Relaxed point defects in ZnWO4 (P2/c)

Each is one defect in a periodic cell, named by the atoms that it adds and removes. Nearby atoms may have rearranged, and its site needn't be the most stable one. Unless it was free, the lattice is the bulk crystal's, which may come from another functional.

One O vacancy (O63W16Zn16, charge +2), loosely relaxed in r2SCAN:
95
Lattice="9.3495 -5.7251 0.0041 -9.3495 -5.7251 -0.0041 0.1003 -5.7251 -9.8241" pbc="T T T"
O -3.222 -14.903 -9.528
O -3.309 -9.205 -9.518
O 1.424 -9.185 -9.509
O -3.417 -12.162 -9.359
O 5.852 -12.188 -9.368
O 1.22 -12.189 -9.312
O 1.22 -6.38 -9.333
W -2.22 -13.255 -8.602
Zn -4.614 -10.438 -8.582
Zn 0.074 -10.383 -8.589
Zn 4.793 -10.357 -8.608
W -2.33 -7.598 -8.605
W 2.417 -7.52 -8.604
Zn 9.225 -10.656 -8.471
W 2.419 -13.171 -8.416
O -5.738 -12.136 -7.863
O -1.053 -12.128 -7.85
O 3.653 -12.056 -7.819
O -1.136 -6.508 -7.798
O -1.213 -14.91 -7.693
O -1.292 -9.212 -7.687
O 3.442 -9.163 -7.692
O -6.004 -9.148 -7.69
O -3.344 -8.027 -7.055
O 1.39 -7.977 -7.068
O 6.1 -7.98 -7.065
O 1.323 -13.664 -7.021
O -3.499 -10.76 -6.88
O 1.228 -10.739 -6.896
O 5.904 -10.735 -6.9
O 1.182 -4.986 -6.928
W 2.432 -9.627 -6.159
Zn 4.771 -6.763 -6.16
Zn 0.005 -12.408 -6.098
W -2.296 -9.653 -6.136
W -6.985 -9.643 -6.106
W 7.088 -9.623 -6.141
Zn -4.581 -6.763 -6.106
Zn 0.039 -6.806 -6.136
O -5.791 -10.752 -5.389
O -1.092 -10.749 -5.38
O 3.608 -10.744 -5.409
O -1.076 -5.022 -5.403
O 3.407 -7.952 -5.267
O -5.973 -7.981 -5.243
O -1.264 -8.013 -5.237
O 8.088 -7.973 -5.216
O -8.003 -9.184 -4.589
O -3.301 -9.184 -4.589
O 1.402 -9.167 -4.597
O 6.06 -9.176 -4.608
O 1.194 -6.36 -4.472
O 1.188 -12.124 -4.399
O -3.456 -6.446 -4.447
O 5.857 -6.422 -4.421
Zn 4.863 -10.529 -3.767
W 2.353 -7.499 -3.761
Zn -4.636 -10.387 -3.712
Zn 0.058 -10.417 -3.688
W -2.257 -7.555 -3.683
W -6.979 -7.533 -3.675
W 7.057 -7.531 -3.679
Zn 0.008 -4.679 -3.67
O -1.106 -12.149 -2.914
O 3.532 -9.277 -2.904
O 3.571 -6.478 -2.919
O -5.781 -6.426 -2.927
O -1.066 -6.436 -2.947
O -5.972 -9.193 -2.775
O -1.243 -9.176 -2.775
O -1.306 -3.458 -2.767
O 1.401 -8.026 -2.198
O -3.283 -7.977 -2.137
O 6.005 -7.984 -2.137
O 1.342 -2.254 -2.134
O -3.496 -5.044 -1.982
O 1.164 -5.027 -1.97
O 5.878 -4.967 -2.009
O 1.156 -10.672 -1.907
W 2.547 -9.643 -1.461
Zn 4.83 -6.575 -1.33
W -2.271 -9.603 -1.228
Zn -4.633 -6.795 -1.227
Zn 0.045 -6.72 -1.234
W -2.328 -3.913 -1.232
W 2.355 -3.913 -1.223
Zn 0.001 -1.047 -1.212
O 3.545 -5.05 -0.486
O -5.799 -5.036 -0.504
O -1.132 -5.009 -0.476
O -1.106 -10.734 -0.446
O -1.247 -7.991 -0.313
O -1.351 -2.267 -0.298
O 3.349 -2.257 -0.317
O 2.888 -8.266 -0.186

One O vacancy (O63W16Zn16, charge +1, atomic moments summing to 0.8 μB), loosely relaxed in r2SCAN:
95
Lattice="9.3495 -5.7251 0.0041 -9.3495 -5.7251 -0.0041 0.1003 -5.7251 -9.8241" pbc="T T T"
O -3.238 -14.905 -9.519
O -3.268 -9.201 -9.507
O 1.414 -9.194 -9.512
O 1.257 -12.25 -9.368
O -3.419 -12.162 -9.353
O 5.883 -12.168 -9.348
O 1.215 -6.398 -9.328
W -2.223 -13.264 -8.604
Zn -4.578 -10.436 -8.575
Zn 0.08 -10.421 -8.595
Zn 4.785 -10.359 -8.598
W -2.301 -7.582 -8.602
W 2.415 -7.532 -8.596
W 2.532 -13.205 -8.547
Zn 9.271 -10.611 -8.504
O -1.037 -12.145 -7.858
O -5.74 -12.161 -7.846
O 3.655 -12.063 -7.812
O -5.983 -9.184 -7.759
O -1.108 -6.49 -7.802
O -1.223 -14.916 -7.688
O -1.268 -9.209 -7.679
O 3.427 -9.173 -7.686
O 1.39 -13.703 -7.108
O -3.326 -8.011 -7.054
O 1.379 -7.983 -7.061
O 6.092 -7.979 -7.061
O -3.477 -10.759 -6.883
O 1.22 -10.745 -6.901
O 5.893 -10.731 -6.889
O 1.182 -5.004 -6.925
W -6.991 -9.622 -6.151
Zn 0.066 -12.469 -6.142
W -2.279 -9.648 -6.133
W 2.404 -9.624 -6.145
W 7.079 -9.619 -6.133
Zn 0.045 -6.791 -6.12
Zn 4.753 -6.755 -6.148
Zn -4.579 -6.743 -6.104
O -1.086 -10.754 -5.385
O -5.78 -10.719 -5.428
O 3.594 -10.731 -5.391
O -1.086 -5.017 -5.395
O -5.962 -7.972 -5.253
O 3.394 -7.955 -5.253
O -1.282 -8.001 -5.228
O 8.083 -7.972 -5.223
O -8.004 -9.182 -4.622
O -3.311 -9.19 -4.59
O 1.374 -9.177 -4.598
O 6.048 -9.179 -4.598
O 1.178 -6.394 -4.451
O 1.189 -12.148 -4.427
O -3.483 -6.427 -4.42
O 5.854 -6.424 -4.426
Zn 4.773 -10.456 -3.71
Zn -4.642 -10.413 -3.706
Zn 0.049 -10.425 -3.679
W -2.292 -7.555 -3.677
W -6.968 -7.536 -3.684
W 2.367 -7.512 -3.716
W 7.048 -7.535 -3.679
Zn 0.021 -4.694 -3.68
O -1.112 -12.153 -2.925
O -5.789 -6.421 -2.92
O -1.098 -6.442 -2.937
O 3.562 -6.421 -2.939
O -5.976 -9.191 -2.789
O -1.284 -9.193 -2.774
O 3.457 -9.169 -2.85
O -1.301 -3.467 -2.775
O 1.382 -8.001 -2.161
O -3.319 -7.988 -2.131
O 6.015 -7.982 -2.134
O 1.34 -2.258 -2.147
O -3.52 -5.025 -1.962
O 1.16 -5.021 -1.977
O 5.844 -5.012 -1.975
O 1.141 -10.719 -1.94
W 2.466 -9.66 -1.353
Zn 4.709 -6.704 -1.256
W -2.311 -9.629 -1.233
Zn -4.651 -6.763 -1.215
Zn 0.037 -6.761 -1.248
W -2.32 -3.908 -1.231
W 2.347 -3.904 -1.231
Zn 0.014 -1.029 -1.227
O -1.123 -10.738 -0.451
O -1.127 -5.017 -0.482
O 3.538 -5.019 -0.475
O -5.837 -5.015 -0.393
O -1.276 -7.999 -0.314
O 3.297 -8.042 -0.298
O -1.334 -2.26 -0.308
O 3.342 -2.251 -0.317

One W vacancy (O64W15Zn16, charge -6), loosely relaxed in r2SCAN:
95
Lattice="9.3495 -5.7251 0.0041 -9.3495 -5.7251 -0.0041 0.1003 -5.7251 -9.8241" pbc="T T T"
O 1.359 -11.411 -9.821
O 1.279 -15.018 -9.526
O -3.24 -14.926 -9.514
O -3.27 -9.168 -9.504
O -3.425 -12.192 -9.375
O 1.311 -9.036 -9.425
O 5.872 -12.169 -9.316
O 1.196 -6.38 -9.313
Zn -4.569 -10.445 -8.656
W -2.218 -13.287 -8.602
Zn 0.145 -10.486 -8.564
Zn 4.709 -10.485 -8.626
W -2.28 -7.562 -8.593
W 2.426 -7.495 -8.596
Zn 0.071 -16.17 -8.54
O -1.019 -12.168 -7.878
O -5.693 -12.106 -7.883
O 3.54 -9.036 -7.766
O -1.072 -6.468 -7.822
O -1.227 -14.892 -7.692
O -5.777 -9.293 -7.67
O -1.257 -9.202 -7.682
O 3.494 -11.411 -7.371
O 1.461 -8.042 -7.074
O -3.306 -7.975 -7.033
O 6.097 -7.943 -7.043
O 1.352 -13.797 -6.857
O -3.407 -10.764 -6.898
O 5.992 -10.721 -6.905
O 1.215 -5.075 -6.899
O 1.104 -10.732 -6.821
W 2.625 -9.862 -6.323
W -6.97 -9.474 -6.35
Zn -4.772 -6.768 -6.191
Zn 0.165 -6.804 -6.175
Zn 0.203 -12.465 -6.106
W -2.263 -9.639 -6.109
W 7.075 -9.582 -6.114
Zn 4.594 -6.61 -6.098
O -5.801 -10.712 -5.39
O -1.079 -4.995 -5.396
O -1.082 -10.733 -5.335
O 3.471 -8.092 -5.331
O -1.243 -13.661 -5.218
O -5.899 -8.036 -5.166
O -1.263 -7.976 -5.239
O 3.612 -10.735 -5.1
O 1.451 -9.278 -4.732
O -3.307 -9.212 -4.584
O 6.06 -9.188 -4.576
O 1.172 -6.581 -4.478
O -3.473 -6.454 -4.456
O 5.877 -6.427 -4.47
O 1.416 -3.499 -4.534
O 1.19 -12.257 -4.316
W 2.398 -7.743 -3.77
Zn 0.101 -4.757 -3.839
Zn -4.861 -10.418 -3.699
Zn 0.264 -10.418 -3.671
W -2.299 -7.553 -3.686
W 7.051 -7.514 -3.681
W -6.996 -7.744 -3.601
Zn 4.647 -10.483 -3.526
O 3.562 -6.531 -3.05
O -1.125 -12.153 -2.898
O -5.769 -6.582 -2.893
O -1.124 -6.452 -2.919
O -1.29 -9.212 -2.787
O 3.336 -9.223 -2.833
O -1.306 -3.463 -2.792
O 3.3 -3.553 -2.635
O 1.141 -5.01 -2.267
O 1.3 -8.035 -2.205
O 5.996 -7.936 -2.15
O -3.335 -7.975 -2.134
O 1.204 -10.712 -1.98
O -3.518 -4.994 -1.977
O 5.834 -5.007 -2.033
O 1.28 -2.368 -2.036
W -2.334 -9.638 -1.263
Zn 4.551 -6.738 -1.261
W -2.322 -3.857 -1.253
Zn 0.157 -0.886 -1.269
Zn -4.763 -6.804 -1.196
Zn 0.174 -6.766 -1.18
W 2.373 -9.472 -1.021
W 2.128 -4.136 -1.043
O -1.191 -10.764 -0.474
O 3.401 -8.071 -0.51
O -5.813 -5.073 -0.472
O -1.239 -4.997 -0.465
O 3.649 -5.006 -0.545
O -1.292 -7.975 -0.339
O 3.29 -2.316 -0.294
O -1.345 -2.219 -0.325

One W vacancy (O64W15Zn16, charge -5, atomic moments summing to 0.9 μB), loosely relaxed in r2SCAN:
95
Lattice="9.3495 -5.7251 0.0041 -9.3495 -5.7251 -0.0041 0.1003 -5.7251 -9.8241" pbc="T T T"
O 1.383 -11.48 -9.794
O 1.292 -15.032 -9.525
O -3.245 -14.92 -9.507
O -3.258 -9.169 -9.512
O -3.426 -12.181 -9.376
O 1.339 -9.063 -9.444
O 5.876 -12.166 -9.308
O 1.199 -6.39 -9.317
Zn -4.564 -10.437 -8.66
W -2.233 -13.282 -8.599
Zn 0.113 -10.48 -8.595
Zn 4.74 -10.478 -8.598
W -2.264 -7.558 -8.597
W 2.426 -7.49 -8.596
Zn 0.067 -16.162 -8.536
O -1.023 -12.166 -7.884
O -5.696 -12.116 -7.878
O -1.071 -6.456 -7.82
O -1.239 -14.894 -7.683
O -5.788 -9.306 -7.67
O -1.251 -9.196 -7.688
O 3.512 -9.064 -7.747
O 3.472 -11.483 -7.397
O 1.447 -8.037 -7.077
O -3.301 -7.976 -7.037
O 6.086 -7.939 -7.042
O -3.407 -10.757 -6.902
O 1.106 -10.734 -6.865
O 5.962 -10.718 -6.887
O 1.21 -5.085 -6.894
O 1.342 -13.809 -6.838
W 2.553 -9.808 -6.302
W -6.973 -9.486 -6.346
Zn -4.745 -6.799 -6.173
Zn 0.16 -6.789 -6.162
Zn 0.17 -12.475 -6.127
W -2.259 -9.635 -6.115
W 7.075 -9.587 -6.108
Zn 4.606 -6.603 -6.097
O -5.805 -10.715 -5.382
O -1.07 -10.733 -5.35
O -1.083 -4.993 -5.38
O 3.458 -8.068 -5.322
O -1.256 -13.665 -5.222
O 3.654 -10.74 -5.208
O -5.906 -8.046 -5.163
O -1.26 -7.975 -5.236
O 1.446 -9.282 -4.743
O -3.301 -9.211 -4.586
O 6.052 -9.181 -4.575
O 1.174 -6.576 -4.457
O -3.479 -6.457 -4.457
O 5.871 -6.418 -4.458
O 1.417 -3.51 -4.506
O 1.193 -12.236 -4.352
Zn 0.101 -4.75 -3.8
Zn -4.839 -10.41 -3.71
Zn 0.242 -10.411 -3.66
W 2.419 -7.714 -3.749
W -2.299 -7.554 -3.685
W 7.051 -7.51 -3.682
Zn 4.649 -10.477 -3.568
W -7.017 -7.716 -3.621
O 3.56 -6.51 -3.014
O -1.119 -12.143 -2.91
O 3.334 -9.237 -2.864
O -5.771 -6.577 -2.915
O -1.118 -6.457 -2.915
O -1.295 -9.211 -2.785
O -1.3 -3.456 -2.793
O 3.305 -3.557 -2.624
O 1.309 -8.045 -2.206
O 1.099 -5.015 -2.165
O -3.338 -7.975 -2.135
O 6.008 -7.939 -2.146
O 1.207 -10.715 -1.989
O -3.516 -4.992 -1.992
O 5.823 -5.007 -2.017
O 1.293 -2.343 -2.044
W -2.338 -9.635 -1.257
W -2.324 -3.862 -1.26
Zn 0.145 -0.879 -1.27
Zn -4.759 -6.789 -1.209
Zn 0.148 -6.794 -1.196
Zn 4.583 -6.748 -1.24
W 2.195 -4.088 -1.064
W 2.376 -9.485 -1.026
O -1.19 -10.758 -0.47
O 3.414 -8.085 -0.53
O -5.809 -5.085 -0.477
O -1.211 -4.994 -0.482
O 3.647 -5.008 -0.502
O -1.297 -7.976 -0.335
O 3.304 -2.312 -0.289
O -1.334 -2.214 -0.326

One interstitial O atom (O65W16Zn16, charge -2), loosely relaxed in r2SCAN:
97
Lattice="9.3495 -5.7251 0.0041 -9.3495 -5.7251 -0.0041 0.1003 -5.7251 -9.8241" pbc="T T T"
O -3.272 -14.885 -9.55
O 1.441 -14.931 -9.509
O -3.253 -9.181 -9.493
O 1.428 -9.21 -9.493
O 1.232 -12.171 -9.365
O 1.251 -6.457 -9.375
O -3.426 -12.207 -9.276
O 5.917 -12.147 -9.334
Zn 0.019 -16.075 -8.554
W 2.416 -13.286 -8.601
Zn 0.075 -10.455 -8.564
Zn -4.559 -10.442 -8.58
Zn 4.829 -10.382 -8.575
W -2.243 -7.547 -8.597
W 2.436 -7.542 -8.595
W -2.239 -13.349 -8.495
O 3.594 -12.144 -7.862
O -1.031 -6.432 -7.901
O -5.714 -12.17 -7.84
O -1.046 -12.176 -7.8
O -1.344 -14.968 -7.66
O -5.864 -9.15 -7.674
O -1.209 -9.163 -7.679
O 3.434 -9.19 -7.68
O 1.363 -13.735 -7.084
O -3.28 -8 -7.065
O 1.394 -7.975 -7.046
O 6.056 -8.036 -6.983
O 1.373 -5.03 -7.028
O 1.235 -10.751 -6.89
O 5.885 -10.769 -6.879
O -3.436 -10.741 -6.881
Zn -4.645 -6.748 -6.216
Zn 0.098 -6.71 -6.171
Zn 0.031 -12.532 -6.115
W -6.917 -9.637 -6.137
W -2.264 -9.618 -6.125
W 2.404 -9.627 -6.132
Zn 4.767 -6.784 -6.109
W 7.065 -9.781 -5.891
O -0.659 -4.885 -5.681
O -5.715 -10.737 -5.384
O -1.03 -10.721 -5.417
O 3.588 -10.725 -5.365
O -6.067 -7.96 -5.28
O -1.319 -7.856 -5.262
O 3.401 -7.977 -5.232
O 8.052 -8.034 -5.168
O -3.194 -9.247 -4.561
O 1.367 -9.194 -4.591
O 5.879 -8.93 -4.574
O 1.377 -3.527 -4.585
O 1.132 -12.174 -4.428
O -4.011 -6.967 -4.387
O 1.231 -6.453 -4.438
O 5.874 -6.304 -4.41
O -2.547 -5.317 -4.426
W -2.357 -7.322 -3.773
Zn 4.819 -10.471 -3.715
Zn -4.612 -10.373 -3.666
Zn 0.003 -10.394 -3.672
W -7.015 -7.553 -3.682
W 2.401 -7.555 -3.668
W 6.986 -7.497 -3.662
Zn -0.033 -4.747 -3.711
O -1.11 -12.129 -2.939
O -5.896 -6.428 -2.869
O -1.029 -6.378 -2.871
O 3.585 -6.434 -2.92
O -5.962 -9.176 -2.773
O 3.409 -9.219 -2.773
O -1.277 -9.088 -2.807
O -1.321 -3.439 -2.755
O 1.374 -7.998 -2.129
O -3.232 -7.867 -2.11
O 6.014 -7.927 -2.092
O 1.301 -2.291 -2.132
O 1.166 -10.733 -1.98
O 1.184 -5.027 -1.976
O 5.851 -4.952 -1.971
O -3.533 -5.005 -1.924
W -2.288 -9.539 -1.271
W 2.379 -9.643 -1.232
Zn -4.622 -6.76 -1.19
Zn -0.015 -6.8 -1.229
Zn 4.682 -6.689 -1.196
W -2.309 -3.897 -1.215
W 2.343 -3.905 -1.222
Zn -0.007 -0.988 -1.233
O -1.115 -10.689 -0.514
O -5.795 -5.025 -0.454
O 3.555 -5.003 -0.469
O -1.133 -4.999 -0.445
O 3.365 -7.986 -0.32
O -1.313 -2.253 -0.321
O 3.361 -2.254 -0.313
O -1.275 -8.003 -0.241

One interstitial O atom (O65W16Zn16, charge -1, atomic moments summing to 0.9 μB), loosely relaxed in r2SCAN:
97
Lattice="9.3495 -5.7251 0.0041 -9.3495 -5.7251 -0.0041 0.1003 -5.7251 -9.8241" pbc="T T T"
O -3.272 -14.894 -9.543
O 1.435 -14.919 -9.503
O -3.257 -9.183 -9.506
O 1.427 -9.196 -9.49
O 1.243 -6.438 -9.361
O -3.436 -12.192 -9.295
O 1.232 -12.159 -9.34
O 5.919 -12.148 -9.342
Zn 0.044 -16.098 -8.586
W 2.421 -13.28 -8.59
Zn -4.572 -10.43 -8.583
Zn 0.079 -10.431 -8.578
Zn 4.797 -10.39 -8.586
W -2.241 -7.541 -8.601
W 2.43 -7.534 -8.592
W -2.246 -13.316 -8.534
O 3.604 -12.141 -7.855
O -1.044 -6.422 -7.875
O -5.718 -12.165 -7.837
O -1.061 -12.169 -7.808
O -1.322 -14.963 -7.663
O -5.877 -9.155 -7.669
O -1.231 -9.173 -7.682
O 3.431 -9.186 -7.679
O 1.376 -13.72 -7.062
O -3.279 -7.986 -7.064
O 1.394 -7.97 -7.046
O 6.069 -8.046 -6.997
O 1.324 -5.022 -6.984
O 5.89 -10.768 -6.891
O -3.452 -10.742 -6.877
O 1.212 -10.74 -6.886
Zn -4.656 -6.775 -6.201
Zn 0.102 -6.696 -6.163
Zn 0.041 -12.499 -6.123
W -6.925 -9.631 -6.129
W -2.277 -9.614 -6.132
W 2.393 -9.622 -6.136
Zn 4.765 -6.784 -6.119
W 7.073 -9.731 -6
O -0.688 -4.824 -5.58
O -5.727 -10.738 -5.381
O -1.066 -10.713 -5.394
O 3.576 -10.728 -5.38
O -1.278 -7.903 -5.256
O -6.023 -7.97 -5.244
O 3.41 -7.981 -5.225
O 8.051 -7.99 -5.196
O -3.25 -9.176 -4.584
O 1.368 -9.184 -4.589
O 5.945 -9.053 -4.597
O 1.385 -3.505 -4.576
O -2.435 -5.534 -4.525
O 1.137 -12.164 -4.429
O 1.224 -6.44 -4.433
O 5.866 -6.355 -4.415
O -3.985 -6.793 -4.336
W -2.291 -7.379 -3.751
Zn 4.744 -10.457 -3.698
Zn -4.618 -10.377 -3.676
Zn 0.013 -10.383 -3.674
W -7.025 -7.548 -3.672
W 2.4 -7.548 -3.671
W 7.022 -7.509 -3.673
Zn 0.032 -4.731 -3.649
O -1.117 -12.13 -2.934
O 3.586 -6.432 -2.92
O -5.963 -9.173 -2.76
O 3.403 -9.212 -2.77
O -1.296 -9.101 -2.816
O -0.996 -6.451 -2.845
O -5.915 -6.424 -2.848
O -1.313 -3.459 -2.773
O 1.38 -7.995 -2.127
O 6.015 -7.959 -2.12
O -3.248 -7.889 -2.118
O 1.293 -2.291 -2.131
O 1.156 -10.728 -1.974
O -3.524 -5.016 -1.97
O 1.186 -5.026 -1.959
O 5.843 -4.97 -1.981
W -2.315 -9.556 -1.269
W 2.369 -9.638 -1.227
Zn -4.639 -6.756 -1.218
Zn 0.025 -6.799 -1.193
Zn 4.691 -6.721 -1.206
W -2.323 -3.902 -1.228
W 2.356 -3.901 -1.213
Zn -0.002 -0.995 -1.226
O -1.125 -10.689 -0.518
O -5.798 -5.016 -0.455
O -1.141 -5 -0.458
O 3.555 -5.011 -0.465
O 3.362 -7.983 -0.31
O -1.317 -2.253 -0.324
O 3.356 -2.251 -0.311
O -1.282 -7.999 -0.246

One interstitial W atom (O64W17Zn16, charge +6), loosely relaxed in r2SCAN:
97
Lattice="9.3495 -5.7251 0.0041 -9.3495 -5.7251 -0.0041 0.1003 -5.7251 -9.8241" pbc="T T T"
O -3.285 -14.901 -9.512
O 1.366 -14.921 -9.463
O -3.332 -9.212 -9.473
O 1.323 -9.181 -9.495
O -3.482 -12.144 -9.369
O 1.195 -12.091 -9.396
O 5.855 -12.146 -9.379
O 1.208 -6.424 -9.328
W -2.278 -13.254 -8.651
W 2.366 -13.216 -8.673
Zn 4.735 -10.463 -8.665
Zn 0.022 -16.146 -8.562
Zn -4.587 -10.524 -8.613
Zn 0.003 -10.452 -8.603
W -2.271 -7.466 -8.592
W 2.39 -7.503 -8.558
O -1.121 -12.152 -7.86
O 3.567 -12.175 -7.866
O -5.771 -12.124 -7.826
O -5.903 -9.238 -7.765
O -1.105 -6.35 -7.83
O -1.287 -14.886 -7.663
O 3.393 -9.222 -7.743
O -1.258 -9.139 -7.733
O 1.369 -13.71 -7.066
O 1.383 -7.989 -7.053
O -3.3 -7.931 -7.074
O 5.964 -7.967 -7.047
O 1.169 -10.767 -6.921
O -3.485 -10.707 -6.881
O 5.829 -10.725 -6.884
O 1.175 -4.998 -6.854
W -6.941 -9.532 -6.332
Zn 0.019 -12.431 -6.151
W 2.39 -9.673 -6.218
W -2.262 -9.584 -6.218
W 6.869 -9.453 -6.239
Zn 0.07 -6.804 -6.204
Zn -4.665 -6.75 -6.162
Zn 4.64 -6.67 -6.107
O 3.548 -10.751 -5.398
O -1.131 -10.692 -5.396
O -5.808 -10.648 -5.373
O -1.341 -13.643 -5.252
O 3.332 -7.982 -5.257
O -1.13 -4.885 -5.281
O -6.101 -8.014 -5.23
O -1.264 -7.915 -5.237
O -3.319 -9.037 -4.668
O 1.301 -9.217 -4.629
O 6.006 -9.152 -4.58
O -3.515 -6.382 -4.454
O 1.162 -3.644 -4.509
O 1.12 -12.169 -4.436
O 5.792 -6.33 -4.44
O 1.097 -6.37 -4.323
Zn -0.047 -10.428 -3.676
Zn 4.698 -10.434 -3.696
Zn -4.329 -10.283 -3.68
W 2.31 -7.831 -3.662
W -2.377 -7.549 -3.738
W 6.979 -7.459 -3.741
W -0.159 -4.77 -3.746
W -7.01 -7.465 -3.647
Zn 2.606 -5.09 -3.641
O -1.095 -6.313 -2.993
O -1.158 -12.164 -2.937
O 3.523 -6.629 -2.921
O -5.817 -6.371 -2.943
O -1.199 -3.584 -2.863
O -5.999 -9.181 -2.808
O -1.351 -9.15 -2.782
O 3.301 -9.243 -2.782
O 6.07 -8.029 -2.173
O -3.357 -7.934 -2.176
O 1.222 -8.03 -2.136
O 1.084 -4.89 -2.12
O 1.316 -2.211 -2.124
O 1.099 -10.753 -1.97
O -3.53 -4.982 -1.997
O 5.806 -5.02 -1.954
Zn 4.673 -6.766 -1.255
Zn -4.684 -6.727 -1.252
W 2.262 -9.675 -1.161
W -2.337 -9.628 -1.218
Zn -0.041 -6.772 -1.206
Zn -0.05 -0.993 -1.213
W -2.441 -3.868 -1.125
W 2.304 -3.769 -1.109
O -1.161 -10.73 -0.47
O -5.863 -5.049 -0.483
O -1.174 -4.994 -0.52
O 3.439 -5.006 -0.534
O 3.278 -7.974 -0.357
O -1.364 -7.96 -0.338
O 3.311 -2.263 -0.334
O -1.384 -2.243 -0.333

One interstitial W atom (O64W17Zn16, charge +5, atomic moments summing to 1 μB), loosely relaxed in r2SCAN:
97
Lattice="9.3495 -5.7251 0.0041 -9.3495 -5.7251 -0.0041 0.1003 -5.7251 -9.8241" pbc="T T T"
O -3.304 -14.898 -9.517
O 1.361 -14.923 -9.477
O -3.331 -9.214 -9.478
O 1.327 -9.178 -9.485
O -3.498 -12.139 -9.361
O 1.195 -12.107 -9.404
O 5.86 -12.147 -9.376
O 1.202 -6.422 -9.335
W 2.375 -13.221 -8.665
Zn 0.011 -16.13 -8.569
W -2.304 -13.248 -8.618
Zn -4.61 -10.503 -8.595
Zn 0.006 -10.461 -8.614
Zn 4.743 -10.444 -8.639
W -2.267 -7.471 -8.595
W 2.38 -7.501 -8.558
O 3.566 -12.163 -7.867
O -1.12 -12.138 -7.867
O -5.776 -12.126 -7.825
O -5.936 -9.213 -7.761
O -1.102 -6.353 -7.836
O -1.304 -14.882 -7.683
O 3.385 -9.21 -7.732
O -1.252 -9.141 -7.738
O 1.358 -13.705 -7.082
O -3.298 -7.934 -7.081
O 1.373 -7.98 -7.047
O 5.989 -7.972 -7.041
O 1.169 -10.763 -6.923
O -3.481 -10.701 -6.886
O 5.829 -10.733 -6.898
O 1.161 -5.012 -6.857
W -6.973 -9.544 -6.3
Zn 0.022 -12.443 -6.161
W 2.382 -9.666 -6.212
W -2.255 -9.584 -6.217
W 6.935 -9.532 -6.2
Zn -4.663 -6.751 -6.164
Zn 0.06 -6.787 -6.186
Zn 4.669 -6.703 -6.117
O -5.796 -10.663 -5.401
O -1.124 -10.697 -5.4
O 3.544 -10.744 -5.398
O -1.337 -13.641 -5.255
O 3.327 -7.979 -5.253
O -1.166 -4.907 -5.308
O -6.074 -8.002 -5.244
O -1.268 -7.921 -5.244
O -3.312 -9.043 -4.675
O 1.295 -9.21 -4.624
O 5.989 -9.129 -4.59
O 1.226 -3.59 -4.547
O 1.124 -12.166 -4.441
O -3.526 -6.388 -4.45
O 5.794 -6.319 -4.436
O 1.103 -6.356 -4.315
W 6.975 -7.468 -3.751
Zn -0.049 -10.434 -3.675
Zn 4.702 -10.428 -3.703
Zn -4.322 -10.275 -3.67
W 2.31 -7.819 -3.661
W -7.013 -7.485 -3.666
W -2.375 -7.541 -3.73
Zn 2.616 -5.07 -3.661
W -0.142 -4.762 -3.693
O -1.104 -6.35 -2.985
O -1.16 -12.171 -2.941
O 3.515 -6.619 -2.915
O -5.82 -6.391 -2.947
O -1.213 -3.559 -2.868
O -5.968 -9.19 -2.804
O -1.355 -9.157 -2.781
O 3.304 -9.239 -2.786
O 6.058 -8.024 -2.173
O -3.363 -7.94 -2.173
O 1.22 -8.034 -2.137
O 1.116 -4.894 -2.094
O 1.325 -2.226 -2.129
O 1.102 -10.756 -1.977
O -3.534 -4.981 -2.002
O 5.812 -5.023 -1.944
Zn 4.673 -6.757 -1.25
Zn -4.688 -6.73 -1.251
W 2.261 -9.673 -1.166
W -2.339 -9.619 -1.209
Zn -0.067 -6.794 -1.198
Zn -0.045 -1 -1.228
W -2.444 -3.865 -1.136
W 2.316 -3.776 -1.1
O -1.162 -10.731 -0.472
O -5.864 -5.044 -0.483
O -1.175 -4.99 -0.533
O 3.458 -5.005 -0.517
O 3.283 -7.978 -0.36
O -1.381 -7.971 -0.322
O 3.309 -2.255 -0.327
O -1.381 -2.242 -0.339
